Relaxed surfaces of Sn3Te (P4/mmm)

Miller indices refer to the conventional cell with roughly a = 4.4 Å, c = 6.2 Å. A slab's termination, or an adsorbate's site, needn't be the most stable one. Unless it was free, the lattice is the bulk crystal's, which may come from another functional.

A (110) slab (9 Sn and 3 Te atoms), relaxed in RPBE:
12
Lattice="6.3199 0 0 0 6.3785 0 0 0 20.5999" pbc="T T F"
Te 0 3.189 7.122
Sn 3.16 3.189 7.227
Sn 0 0 7.315
Sn 3.16 0 7.286
Sn 0 0 10.3
Sn 3.16 0 10.3
Sn 0 3.189 10.3
Te 3.16 3.189 10.3
Sn 0 0 13.285
Sn 3.16 0 13.314
Sn 3.16 3.189 13.373
Te 0 3.189 13.478

A (110) slab with H added as an adsorbate (1 H, 9 Sn and 3 Te atoms), relaxed in RPBE with the first 8 atoms held:
13
Lattice="6.3199 0 0 0 6.3785 0 0 0 20.5999" pbc="T T F"
Te 0 3.189 5.872
Sn 3.16 0 6.036
Sn 3.16 3.189 5.977
Sn 0 0 6.065
Sn 0 0 9.05
Sn 3.16 0 9.05
Sn 0 3.189 9.05
Te 3.16 3.189 9.05
Sn 6.301 0.267 12.022
Sn 3.138 0.01 12.073
Te 6.302 3.171 12.276
Sn 3.23 3.246 12.749
H 3.241 3.242 14.534

A (110) slab with H added as an adsorbate (1 H, 9 Sn and 3 Te atoms), relaxed in RPBE with the first 8 atoms held:
13
Lattice="6.3199 0 0 0 6.3785 0 0 0 20.5999" pbc="T T F"
Te 0 3.189 5.872
Sn 3.16 0 6.036
Sn 3.16 3.189 5.977
Sn 0 0 6.065
Sn 0 0 9.05
Sn 3.16 0 9.05
Sn 0 3.189 9.05
Te 3.16 3.189 9.05
Sn 2.93 0.4 12.03
Sn 0.064 5.955 12.021
Sn 3.023 3.454 12.121
Te 6.259 3.04 12.216
H 4.578 6.309 12.876

A (110) slab (9 Sn and 3 Te atoms), relaxed in RPBE with the first 8 atoms held:
12
Lattice="6.3199 0 0 0 6.3785 0 0 0 20.5999" pbc="T T F"
Te 0 3.189 5.872
Sn 3.16 0 6.036
Sn 3.16 3.189 5.977
Sn 0 0 6.065
Sn 0 0 9.05
Sn 3.16 0 9.05
Sn 0 3.189 9.05
Te 3.16 3.189 9.05
Sn 0.118 0.209 12.04
Sn 3.275 6.349 12.042
Sn 3.326 3.18 12.118
Te 0.017 3.176 12.195

A (110) slab with OH added as an adsorbate (1 H, 1 O, 9 Sn and 3 Te atoms), relaxed in RPBE with the first 8 atoms held:
14
Lattice="6.3199 0 0 0 6.3785 0 0 0 20.5999" pbc="T T F"
Te 0 3.189 5.872
Sn 3.16 0 6.036
Sn 3.16 3.189 5.977
Sn 0 0 6.065
Sn 0 0 9.05
Sn 3.16 0 9.05
Sn 0 3.189 9.05
Te 3.16 3.189 9.05
Sn 6.313 6.132 12.025
Sn 3.151 0.008 12.052
Te 6.312 3.223 12.231
Sn 3.125 3.162 12.73
O 3.019 3.035 14.77
H 3.803 3.407 15.208

A (110) slab with OH added as an adsorbate (1 H, 1 O, 9 Sn and 3 Te atoms), relaxed in RPBE with the first 8 atoms held:
14
Lattice="6.3199 0 0 0 6.3785 0 0 0 20.5999" pbc="T T F"
Te 0 3.189 5.872
Sn 3.16 0 6.036
Sn 3.16 3.189 5.977
Sn 0 0 6.065
Sn 0 0 9.05
Sn 3.16 0 9.05
Sn 0 3.189 9.05
Te 3.16 3.189 9.05
Sn 6.282 6.36 11.992
Te 6.275 3.408 12.293
Sn 2.942 3.765 12.307
Sn 3.118 0.484 12.353
O 2.983 5.391 14.07
H 3.81 5.352 14.584
